Relaxed structures from a DFT study of these cases:
- Al on Ga's site with added H near the interface of amorphous Al2O3 on amorphous InGaZnO4
- Al on Ga's site near the interface of amorphous Al2O3 on amorphous InGaZnO4

They can include metastable forms and reference structures, such as a clean host or a free molecule. Learned potentials proposed many of the starting structures, and made any amorphous part.

A periodic cell (Al52Ga20HIn20O158Zn20, charge -1), relaxed in r2SCAN:
271
Lattice="11 0 0 0 11 0 0 0 25.6374" pbc="T T T"
O 7.568 9.5 0.186
O 0.291 9.923 0.202
Ga 8.294 3.754 0.31
In 2.55 3.939 0.494
O 5.708 7.185 0.64
Zn 6.954 0.271 0.698
Zn 3.564 0.555 0.699
In 9.412 9.118 1.005
Ga 5.671 5.289 1.058
O 8.959 5.329 1.088
In 3.574 7.524 1.053
O 1.393 7.733 1.11
O 5.818 3.233 1.155
In 10.948 6.154 1.173
O 3.818 5.396 1.265
O 9.079 2.656 1.592
O 3.338 9.82 1.589
O 0.395 0.959 1.722
O 3.065 2.203 1.662
Zn 10.981 2.885 1.652
Zn 1.459 9.657 1.831
O 0.927 4.47 2.149
O 5.789 0.325 2.315
O 8.777 10.618 2.416
O 9.635 7.568 2.452
Ga 5.75 2.146 2.576
O 6.355 5.523 2.837
Zn 8.444 5.807 2.95
Ga 10.355 0.29 3.076
O 4.262 7.689 3.055
Ga 2.789 2.014 3.466
Zn 8.846 2.854 3.503
O 0.398 9.73 3.486
In 4.229 9.87 3.509
O 0.985 6.696 3.637
O 7.128 2.119 3.808
O 4.541 2.684 3.895
Ga 10.687 7.983 3.914
Zn 4.929 4.71 3.974
Ga 1.288 4.848 3.97
In 7.339 10.973 4.095
O 2.858 0.338 4.177
Zn 2.805 7.104 4.187
In 6.058 7.332 4.17
O 1.504 2.974 4.303
O 9.312 4.525 4.253
O 6.046 9.389 4.331
O 10.054 1.438 4.469
O 3.148 5.189 4.542
O 7.988 6.885 4.816
O 2.946 8.772 5.121
Zn 1.582 10.125 5.101
Ga 5.616 2.455 5.528
O 6.085 4.258 5.534
O 8.679 10.085 5.453
Zn 0.119 2.981 5.706
O 10.568 8.153 5.694
O 6.441 0.884 5.905
O 0.762 4.942 5.857
In 8.182 5.007 5.92
O 5.385 6.963 6.103
In 9.767 0.516 6.455
In 2.743 4.251 6.529
In 8.576 8.222 6.478
O 4.056 2.459 6.617
Zn 0.209 6.593 6.686
O 0.814 10.778 6.766
In 3.813 8.059 6.917
O 9.745 2.585 7.037
Zn 2.741 0.984 7.134
O 1.505 2.639 7.231
O 9.303 6.336 7.332
O 4.091 10.329 7.292
Zn 5.522 5.474 7.404
O 3.381 5.889 7.596
O 1.573 7.778 7.583
In 6.311 10.768 7.627
O 7.406 4.39 7.757
O 7.094 8.817 7.831
Ga 0.844 9.385 8.046
O 8.434 0.395 8.103
H 4.658 4.147 8.199
In 8.096 2.523 8.476
Ga 4.512 2.631 8.631
O 6.129 1.76 8.671
O 10.134 9.101 8.716
In 0.24 3.08 8.85
Zn 8.463 5.522 8.987
O 4.19 8.234 9.025
O 3.366 1.206 9.12
Zn 2.422 6.86 9.136
Ga 3.835 10.103 9.178
O 5.991 6.05 9.325
O 1.972 9.902 9.406
O 9.396 3.802 9.634
In 6.299 8.127 9.646
O 10.936 1.19 9.682
O 5.651 10.313 9.797
In 9.397 10.856 9.932
O 1.776 3.929 9.99
Zn 1.691 0.622 10.151
O 8.365 7.047 10.246
Ga 10.06 7.856 10.15
O 0.514 6.775 10.264
O 4.597 3.406 10.482
Ga 4.863 5.239 10.516
Zn 6.172 1.113 10.568
O 8.099 1.407 10.596
O 3.295 6.326 10.78
Ga 2.917 3.036 11.227
O 9.815 9.328 11.331
In 1.258 5.35 11.615
In 9.206 2.792 11.671
O 2.231 1.438 11.771
Ga 4.201 7.541 11.945
O 3.388 9.362 11.868
Zn 7.633 6.255 11.983
O 5.895 8.485 11.954
O 5.519 5.952 12.129
O 5.263 1.188 12.242
O 10.976 3.67 12.157
O 8.159 4.481 12.404
Zn 4.999 10.311 12.412
O 2.843 4.25 12.585
O 10.154 1.113 12.833
Ga 0.978 1.287 13.093
Ga 9.81 8.916 13.118
O 8.319 7.722 13.24
Ga 2.282 9.105 13.334
O 0.562 8.242 13.439
Zn 4.362 4.914 13.473
O 3.274 7.322 13.506
Ga 5.943 2.018 13.691
O 0.576 5.575 13.672
Ga 6.685 8.401 13.746
O 7.793 2.163 13.817
Al 0.002 3.957 13.907
O 1.531 10.748 13.936
O 5.88 3.821 14.023
Al 7.766 4.031 14.064
O 6.272 10.16 14.071
O 1.011 2.597 14.365
O 9.505 9.907 14.613
Al 0.66 6.952 14.672
In 9.32 1.037 14.809
O 9.484 3.825 14.848
O 7.484 5.555 15.042
O 3.121 9.216 15.109
O 5.749 7.59 15.222
Al 3.667 7.496 15.321
O 5.326 1.426 15.38
O 4.149 5.686 15.373
O 10.227 7.215 15.64
Al 1.963 10.428 15.669
Al 6.203 10.909 15.665
Al 5.851 5.671 15.836
O 1.997 6.751 15.754
O 3.087 3.393 15.86
Al 1.411 2.524 16.12
Al 2.497 5.043 16.131
Al 8.659 6.468 16.056
Al 9.843 8.956 16.086
O 7.842 0.27 16.237
O 2.255 0.996 16.316
Al 4.611 2.736 16.42
O 0.713 4.258 16.38
O 8.2 8.22 16.37
O 0.483 9.653 16.387
O 10.548 1.86 16.46
Al 9.855 3.564 16.68
O 5.761 4.077 16.782
O 5.542 9.741 16.794
Al 6.521 8.205 16.929
O 8.084 2.774 17.225
O 8.926 5.118 17.202
O 3.979 7.667 17.297
O 6.652 6.379 17.37
Al 7.295 4.281 17.629
O 2.739 10.156 17.702
Al 7.91 1.126 17.781
O 4.306 1.912 17.937
O 2.607 5.216 17.896
Al 4.207 9.311 17.852
O 1.548 2.536 18.111
Al 0.995 9.571 18.098
Al 2.643 1.039 18.162
Al 2.763 6.884 18.349
O 10.291 3.476 18.529
Al 1.134 4.314 18.506
O 1.386 7.936 18.568
O 10.187 9.074 18.554
O 6.493 0.517 18.652
Al 10.894 1.778 18.69
O 6.755 8.492 18.712
O 9.332 0.792 18.765
O 0.101 5.743 18.838
O 0.868 0.183 18.856
Al 7.206 6.774 19.141
Al 9.461 5.027 19.216
O 7.468 4.716 19.334
O 8.939 6.817 19.341
Al 10.695 7.417 19.264
Al 5.123 1.492 19.481
O 4.565 9.337 19.635
Al 9.488 10.28 19.663
Al 6.391 9.956 19.794
O 3.347 0.865 19.901
O 3.469 6.758 19.965
O 1.836 4.266 20.306
O 5.954 6.376 20.342
O 0.435 1.893 20.484
O 5.991 2.787 20.451
O 8 10.164 20.517
Al 0.977 0.182 20.74
Al 6.152 4.61 20.777
Al 4.858 7.754 20.751
O 2.064 9.74 20.843
O 5.579 0.336 20.886
O 9.78 4.697 20.944
Al 2.939 5.461 21.028
O 0.116 7.452 20.99
Al 3.759 10.442 20.963
O 10.447 10.35 21.096
Al 1.298 3.022 21.448
O 6.216 8.761 21.463
O 4.369 4.559 21.608
Al 6.598 1.65 21.821
Al 0.073 5.766 21.811
Al 1.668 8.16 21.766
O 3.63 8.278 22.002
Al 7.593 9.613 22.146
O 8.263 2.337 22.246
O 1.847 6.281 22.154
O 7.186 4.852 22.291
Al 8.869 4.193 22.386
O 2.687 2.454 22.471
O 1.012 0.434 22.554
O 0.46 3.989 22.637
O 3.871 10.937 22.764
Al 4.133 3.369 22.903
Al 10.611 10.23 22.884
O 6.987 0.1 23.012
O 9.061 9.075 22.998
O 5.606 2.404 23.117
O 9.788 5.934 23.081
Al 2.477 0.865 23.311
O 0.763 8.834 23.262
O 5.026 6.436 23.567
Al 4.152 7.909 23.623
Al 6.579 5.757 23.698
Al 9.283 7.454 23.757
Al 5.35 10.828 23.751
Al 8.704 1.729 23.871
O 9.996 0.537 24.183
O 9.314 3.545 24.191
O 7.58 7.162 24.183
O 5.363 9.119 24.243
Al 0.097 3.953 24.328
O 4.04 3.472 24.669
O 2.833 8.052 24.745
O 2.164 0.566 24.975
Al 5.702 2.648 25.011
Al 1.047 8.388 25.001
O 6.687 4.604 25.079
O 5.193 0.82 25.221
O 7.498 1.964 25.172
O 0.984 5.174 25.203
O 10.269 7.667 25.213
Al 6.564 8.224 25.195
O 0.585 2.592 25.337
Al 0.452 0.758 25.496

A periodic cell (Al52Ga20HIn20O158Zn20, net moment 1 μB), relaxed in r2SCAN:
271
Lattice="11 0 0 0 11 0 0 0 25.6374" pbc="T T T"
O 7.604 9.448 0.202
O 0.317 9.894 0.241
Ga 8.323 3.729 0.293
In 2.592 3.923 0.472
Zn 6.962 0.217 0.629
Zn 3.586 0.483 0.664
O 5.733 7.144 0.651
In 9.441 9.055 1.042
Ga 5.73 5.263 1.062
O 8.98 5.319 1.06
In 3.599 7.462 1.084
O 1.409 7.682 1.122
O 5.871 3.187 1.158
In 10.965 6.117 1.152
O 3.877 5.327 1.345
O 3.079 2.164 1.582
O 9.097 2.654 1.598
Zn 10.995 2.877 1.624
O 3.378 9.741 1.563
O 0.439 0.96 1.737
Zn 1.502 9.595 1.845
O 0.959 4.448 2.157
O 5.822 0.215 2.284
O 8.849 10.558 2.445
Ga 5.853 2.04 2.532
O 9.652 7.511 2.539
O 6.42 5.475 2.876
Zn 8.48 5.765 2.935
Ga 10.41 0.273 3.08
O 4.333 7.615 3.095
Ga 2.815 1.972 3.366
Zn 8.846 2.845 3.514
O 0.436 9.701 3.497
In 4.332 9.806 3.45
O 1.078 6.709 3.692
O 7.211 1.955 3.769
O 4.587 2.612 3.807
Zn 4.91 4.626 3.838
Ga 1.319 4.861 3.952
Ga 10.751 7.96 3.971
O 2.941 0.307 4.071
In 7.422 10.824 4.087
O 9.472 4.526 4.163
Zn 2.893 7.104 4.277
In 6.098 7.209 4.32
O 1.67 2.99 4.351
O 6.109 9.264 4.361
O 10.149 1.447 4.478
O 3.206 5.167 4.556
Zn 1.653 10.186 5.025
O 7.991 6.792 5.11
O 3.007 8.826 5.115
Ga 5.514 2.19 5.442
O 6.126 3.95 5.408
O 8.792 10.056 5.502
Zn 0.173 2.893 5.632
O 6.416 0.698 5.838
O 10.68 8.104 5.775
O 0.819 4.927 5.876
In 8.794 4.985 6.053
O 5.068 6.829 6.157
H 6.466 4.194 6.299
In 2.777 4.064 6.371
In 9.781 0.584 6.468
O 4.025 2.283 6.573
In 8.7 8.238 6.624
O 0.869 10.782 6.72
Zn 0.418 6.589 6.779
O 9.611 2.82 6.899
In 3.902 8.344 6.943
Zn 2.643 0.938 7.164
O 1.423 2.584 7.207
O 4.122 10.422 7.353
O 9.552 6.332 7.528
O 7.363 4.556 7.584
Zn 5.606 5.674 7.591
O 1.8 7.74 7.636
In 6.353 10.818 7.682
O 7.069 8.813 7.853
Ga 0.839 9.341 7.917
O 4.042 4.526 7.964
O 8.422 0.505 8.086
In 8.038 2.637 8.453
Ga 4.388 2.752 8.534
O 6.059 1.929 8.573
O 10.132 9.099 8.619
In 0.204 3.163 8.823
O 3.307 1.232 9.135
Zn 8.434 5.587 9.05
O 4.24 8.339 9.072
Ga 3.87 10.248 9.254
O 6.031 6.103 9.438
O 1.962 9.814 9.376
O 10.901 1.194 9.486
O 9.344 3.878 9.603
Zn 2.31 7.628 9.609
In 6.346 8.216 9.744
O 5.686 10.457 9.83
O 1.709 3.939 10.006
In 9.328 10.966 9.959
Zn 1.592 0.587 10.086
Ga 10.033 7.945 10.138
O 8.355 7.131 10.269
O 4.565 3.431 10.376
O 0.545 6.976 10.394
Zn 6.088 1.339 10.538
O 8.038 1.557 10.547
Ga 4.763 5.28 10.504
O 3.264 6.426 10.788
Ga 2.891 3.008 11.172
O 9.804 9.424 11.296
In 1.246 5.363 11.605
O 2.161 1.417 11.688
In 9.168 2.862 11.718
O 3.409 9.379 11.835
Zn 7.595 6.319 12.012
Ga 4.247 7.541 12.013
O 5.918 8.519 11.972
O 5.467 5.963 12.136
O 5.211 1.259 12.235
O 10.931 3.737 12.215
O 8.1 4.544 12.392
Zn 5.02 10.364 12.389
O 2.881 4.248 12.505
O 10.121 1.105 12.756
Ga 0.943 1.28 13.044
Ga 9.825 8.983 13.092
O 8.331 7.789 13.226
Ga 2.299 9.141 13.321
O 0.562 8.293 13.416
Zn 4.339 4.898 13.495
O 3.253 7.372 13.522
Ga 5.933 2.049 13.691
O 0.648 5.619 13.657
O 7.789 2.199 13.755
Ga 6.717 8.468 13.783
O 1.538 10.772 13.911
O 5.876 3.847 14.046
Al 0.055 4.013 14.005
Al 7.751 4.075 14.058
O 6.265 10.221 14.065
O 1.014 2.562 14.314
O 9.511 9.961 14.595
Al 0.672 7.004 14.651
In 9.314 1.088 14.78
O 9.454 3.832 14.825
O 7.483 5.604 15.03
O 3.142 9.265 15.101
O 5.755 7.633 15.223
Al 3.661 7.538 15.334
O 5.327 1.466 15.381
O 4.142 5.727 15.361
O 10.226 7.253 15.608
Al 1.97 10.462 15.651
Al 6.197 10.951 15.673
O 3.09 3.432 15.824
Al 5.849 5.716 15.83
O 1.99 6.807 15.764
Al 8.662 6.509 16.047
Al 1.421 2.545 16.07
O 0.683 4.285 16.134
Al 2.46 5.075 16.094
Al 9.852 8.995 16.059
O 7.842 0.321 16.217
O 2.268 1.026 16.301
O 10.553 1.889 16.444
Al 4.613 2.787 16.41
O 8.206 8.268 16.351
O 0.493 9.681 16.368
Al 9.855 3.597 16.653
O 5.764 4.125 16.78
O 5.549 9.77 16.798
Al 6.536 8.242 16.933
O 8.095 2.816 17.221
O 8.945 5.157 17.186
O 3.982 7.686 17.294
O 6.674 6.415 17.363
Al 7.306 4.326 17.616
O 2.748 10.186 17.691
Al 7.918 1.164 17.769
Al 4.208 9.331 17.849
O 4.313 1.958 17.926
O 2.554 5.227 17.863
Al 2.653 1.075 18.139
O 1.554 2.59 18.063
Al 1.005 9.597 18.08
Al 2.756 6.893 18.334
O 10.329 3.519 18.494
O 10.203 9.104 18.549
O 6.504 0.547 18.639
Al 10.904 1.803 18.649
Al 1.168 4.321 18.616
O 1.396 7.965 18.566
O 6.769 8.518 18.713
O 0.884 0.216 18.83
O 9.341 0.824 18.75
O 0.133 5.762 18.871
Al 7.225 6.801 19.142
Al 9.476 5.056 19.206
O 7.49 4.748 19.324
O 8.961 6.845 19.333
Al 10.714 7.449 19.271
Al 5.138 1.527 19.463
O 4.571 9.355 19.631
Al 9.498 10.31 19.65
Al 6.401 9.982 19.788
O 3.357 0.902 19.881
O 3.481 6.752 19.945
O 1.888 4.254 20.331
O 5.972 6.396 20.343
O 0.459 1.92 20.45
O 6.018 2.807 20.443
O 8.012 10.187 20.509
Al 0.991 0.203 20.716
Al 4.865 7.77 20.741
Al 6.179 4.627 20.773
O 2.089 9.762 20.844
O 5.587 0.361 20.871
O 9.797 4.708 20.932
Al 3.775 10.485 20.936
Al 2.971 5.476 21.045
O 0.133 7.477 21
O 10.464 10.367 21.081
Al 1.324 3.005 21.465
O 6.221 8.783 21.456
O 4.399 4.571 21.614
Al 6.623 1.657 21.808
Al 0.083 5.779 21.807
Al 1.692 8.171 21.768
O 3.636 8.236 22.011
Al 7.618 9.609 22.131
O 8.294 2.326 22.236
O 1.851 6.277 22.152
O 7.216 4.845 22.287
Al 8.9 4.184 22.377
O 1.022 0.469 22.53
O 2.718 2.455 22.487
O 0.46 3.973 22.628
O 3.889 10.927 22.747
Al 4.169 3.372 22.9
Al 10.635 10.232 22.87
O 7.007 0.09 23.002
O 9.085 9.063 22.982
O 5.638 2.403 23.11
O 9.81 5.928 23.083
Al 2.494 0.853 23.301
O 0.799 8.854 23.273
O 5.05 6.413 23.597
Al 4.165 7.879 23.634
Al 6.606 5.737 23.699
Al 5.369 10.799 23.725
Al 9.299 7.449 23.756
Al 8.733 1.704 23.857
O 10.023 0.51 24.184
O 9.337 3.525 24.189
O 7.602 7.143 24.184
O 5.378 9.098 24.25
Al 0.122 3.92 24.321
O 4.086 3.475 24.668
O 2.852 8.002 24.766
O 2.177 0.514 24.957
Al 5.735 2.627 25.001
Al 1.075 8.375 25.008
O 6.717 4.578 25.081
O 5.215 0.794 25.199
O 7.527 1.929 25.161
O 1.02 5.134 25.2
O 10.293 7.648 25.217
Al 6.579 8.192 25.198
O 0.603 2.558 25.329
Al 0.476 0.725 25.503

A periodic cell (Al52Ga20HIn20O158Zn20, charge -1), relaxed in r2SCAN:
271
Lattice="11 0 0 0 11 0 0 0 25.6374" pbc="T T T"
O 7.609 9.455 0.185
O 0.322 9.893 0.196
Ga 8.319 3.743 0.291
In 2.587 3.918 0.466
O 5.732 7.144 0.63
Zn 7.007 0.235 0.671
Zn 3.596 0.514 0.682
In 9.447 9.061 1.028
O 5.86 3.198 1.145
Ga 5.71 5.259 1.063
O 8.978 5.318 1.075
In 3.593 7.479 1.069
O 1.407 7.692 1.105
In 10.964 6.119 1.161
O 3.856 5.354 1.273
O 3.1 2.184 1.618
O 9.102 2.643 1.565
Zn 0.001 2.866 1.618
O 3.379 9.767 1.551
O 0.434 0.948 1.701
Zn 1.501 9.618 1.817
O 0.963 4.438 2.144
O 5.832 0.26 2.296
O 8.815 10.596 2.388
Ga 5.814 2.086 2.548
O 9.665 7.52 2.52
O 6.411 5.485 2.849
Ga 10.39 0.275 3.045
Zn 8.483 5.782 2.971
O 4.304 7.649 3.065
Ga 2.83 2 3.412
Zn 8.854 2.86 3.474
O 0.422 9.708 3.457
In 4.29 9.833 3.465
O 1.097 6.708 3.664
O 7.18 2.048 3.785
O 4.597 2.647 3.862
Ga 1.366 4.861 3.927
Ga 10.771 7.96 3.949
Zn 5.013 4.64 3.964
O 2.902 0.316 4.075
In 7.389 10.88 4.067
O 9.411 4.519 4.218
In 6.068 7.266 4.245
Zn 2.915 7.089 4.302
O 10.135 1.464 4.416
O 1.644 2.989 4.371
O 6.075 9.317 4.359
O 3.233 5.152 4.54
O 7.939 6.787 5.013
Zn 1.618 10.17 5.018
O 2.99 8.824 5.121
O 8.775 10.052 5.429
Ga 5.637 2.329 5.489
Zn 0.003 3.05 5.609
O 6.198 4.115 5.565
O 10.684 8.137 5.75
O 6.446 0.762 5.834
O 0.847 4.925 5.833
In 8.355 4.855 6.011
O 5.045 6.822 6.073
In 2.715 3.979 6.332
In 9.739 0.609 6.391
In 8.664 8.207 6.532
O 4.036 2.263 6.553
O 9.366 2.829 6.742
Zn 0.352 6.552 6.704
O 0.838 10.763 6.713
In 3.9 8.292 6.951
Zn 2.618 0.899 7.115
Zn 5.539 5.27 7.125
O 1.317 2.522 7.152
O 9.489 6.267 7.333
O 4.12 10.392 7.336
O 1.771 7.687 7.608
In 6.34 10.825 7.644
O 7.055 8.821 7.794
Ga 0.798 9.29 7.865
O 3.957 4.472 7.966
O 7.346 4.621 7.97
O 8.433 0.494 8.058
In 8.043 2.623 8.468
Ga 4.357 2.691 8.504
O 6.043 1.89 8.551
O 10.109 9.038 8.619
In 0.332 3.031 8.905
Zn 8.864 5.529 9.007
O 3.241 1.2 9.118
H 6.545 5.531 9.06
O 4.235 8.326 9.087
Ga 3.852 10.229 9.224
O 5.791 6.125 9.314
O 1.941 9.742 9.352
O 9.499 3.777 9.598
Zn 2.256 7.615 9.574
O 10.901 1.131 9.652
In 6.36 8.244 9.692
O 5.644 10.458 9.859
In 9.285 10.883 9.903
O 1.816 3.879 10.033
Ga 10.006 7.909 10.146
Zn 1.587 0.448 10.178
O 8.331 7.026 10.213
O 4.596 3.366 10.355
O 0.496 6.887 10.371
Zn 6.077 1.345 10.524
O 8.029 1.531 10.537
Ga 4.614 5.218 10.467
O 3.201 6.426 10.785
Ga 2.952 2.91 11.201
O 9.811 9.372 11.311
In 1.298 5.326 11.589
O 2.193 1.346 11.742
In 9.204 2.795 11.684
O 3.4 9.358 11.851
O 5.46 5.925 12.033
Zn 7.588 6.254 11.968
Ga 4.25 7.533 11.98
O 5.921 8.492 11.968
O 5.215 1.254 12.246
O 10.969 3.699 12.151
Zn 5.05 10.348 12.324
O 8.159 4.497 12.393
O 2.956 4.218 12.476
O 10.154 1.123 12.83
Ga 0.978 1.258 13.106
Ga 9.836 8.905 13.093
O 8.33 7.724 13.212
Ga 2.315 9.109 13.343
O 0.591 8.234 13.426
Zn 4.388 4.905 13.478
O 3.304 7.33 13.522
Ga 5.952 2.033 13.699
O 0.707 5.543 13.678
O 7.807 2.173 13.808
Ga 6.723 8.436 13.763
Al 0.036 3.96 13.902
O 5.909 3.838 14.031
O 1.535 10.732 13.956
Al 7.791 4.043 14.058
O 6.291 10.194 14.055
O 1.058 2.6 14.338
O 9.526 9.898 14.589
Al 0.705 6.942 14.655
In 9.321 1.027 14.804
O 9.512 3.844 14.832
O 7.507 5.562 15.037
O 3.152 9.221 15.113
O 5.78 7.6 15.223
Al 3.696 7.501 15.334
O 5.348 1.438 15.389
O 4.174 5.688 15.368
O 10.252 7.197 15.601
Al 1.987 10.417 15.688
Al 6.215 10.915 15.663
Al 5.877 5.671 15.837
O 2.023 6.761 15.767
O 3.11 3.396 15.851
Al 8.688 6.459 16.05
Al 9.874 8.94 16.049
Al 1.434 2.519 16.105
Al 2.513 5.045 16.124
O 7.859 0.261 16.23
O 2.279 0.994 16.312
O 10.57 1.858 16.423
Al 4.629 2.742 16.429
O 0.735 4.251 16.365
O 8.237 8.214 16.364
O 0.499 9.639 16.391
Al 9.882 3.559 16.668
O 5.783 4.079 16.787
O 5.566 9.738 16.791
Al 6.556 8.207 16.927
O 8.109 2.764 17.209
O 8.952 5.109 17.194
O 4.008 7.66 17.296
O 6.682 6.38 17.366
Al 7.324 4.269 17.624
O 2.756 10.145 17.689
Al 7.934 1.118 17.776
Al 4.229 9.305 17.848
O 4.323 1.911 17.939
O 2.63 5.207 17.889
O 1.565 2.528 18.104
Al 1.01 9.556 18.105
Al 2.661 1.032 18.16
Al 2.79 6.874 18.345
O 10.312 3.463 18.518
Al 1.16 4.305 18.504
O 6.517 0.509 18.644
O 1.413 7.922 18.567
O 10.219 9.063 18.577
Al 10.92 1.772 18.701
O 6.79 8.489 18.707
O 9.359 0.783 18.756
O 0.124 5.73 18.832
O 0.895 0.176 18.852
Al 7.234 6.769 19.137
Al 9.486 5.014 19.213
O 7.498 4.701 19.327
O 8.966 6.803 19.341
Al 10.722 7.404 19.269
Al 5.146 1.48 19.477
O 4.589 9.322 19.628
Al 9.511 10.274 19.665
Al 6.416 9.945 19.793
O 3.369 0.848 19.895
O 3.497 6.744 19.96
O 1.867 4.251 20.297
O 5.981 6.362 20.332
O 6.022 2.77 20.442
O 0.462 1.88 20.485
O 8.023 10.162 20.517
Al 1.005 0.167 20.739
Al 6.181 4.593 20.767
Al 4.885 7.737 20.75
O 2.088 9.72 20.834
O 5.602 0.321 20.877
O 9.809 4.678 20.938
Al 2.97 5.444 21.022
O 0.145 7.432 20.991
Al 3.783 10.424 20.958
O 10.471 10.342 21.096
Al 1.334 3.007 21.442
O 6.246 8.746 21.45
O 4.399 4.537 21.59
Al 6.628 1.627 21.812
Al 0.103 5.747 21.812
Al 1.697 8.141 21.765
O 3.658 8.263 22.001
O 1.88 6.262 22.149
Al 7.623 9.592 22.141
O 8.294 2.312 22.232
O 7.214 4.831 22.279
Al 8.894 4.171 22.375
O 1.046 0.415 22.548
O 2.721 2.434 22.46
O 0.498 3.976 22.627
O 3.902 10.916 22.756
Al 4.17 3.349 22.888
Al 10.64 10.208 22.882
O 7.011 0.074 23.003
O 9.09 9.049 22.988
O 5.64 2.384 23.104
O 9.817 5.913 23.078
Al 2.51 0.847 23.303
O 0.792 8.812 23.259
O 5.049 6.407 23.543
Al 4.175 7.879 23.624
Al 6.602 5.731 23.688
Al 5.378 10.797 23.745
Al 9.304 7.431 23.754
Al 8.739 1.706 23.858
O 10.027 0.512 24.171
O 9.343 3.524 24.173
O 7.602 7.135 24.171
O 5.39 9.088 24.24
Al 0.125 3.93 24.314
O 4.077 3.453 24.652
O 2.856 8.006 24.746
O 2.196 0.538 24.963
Al 5.737 2.621 24.998
Al 1.075 8.358 24.998
O 6.714 4.574 25.065
O 5.225 0.794 25.21
O 7.529 1.933 25.153
O 1.011 5.146 25.195
O 10.29 7.638 25.213
Al 6.591 8.191 25.195
O 0.613 2.565 25.313
Al 0.484 0.728 25.483
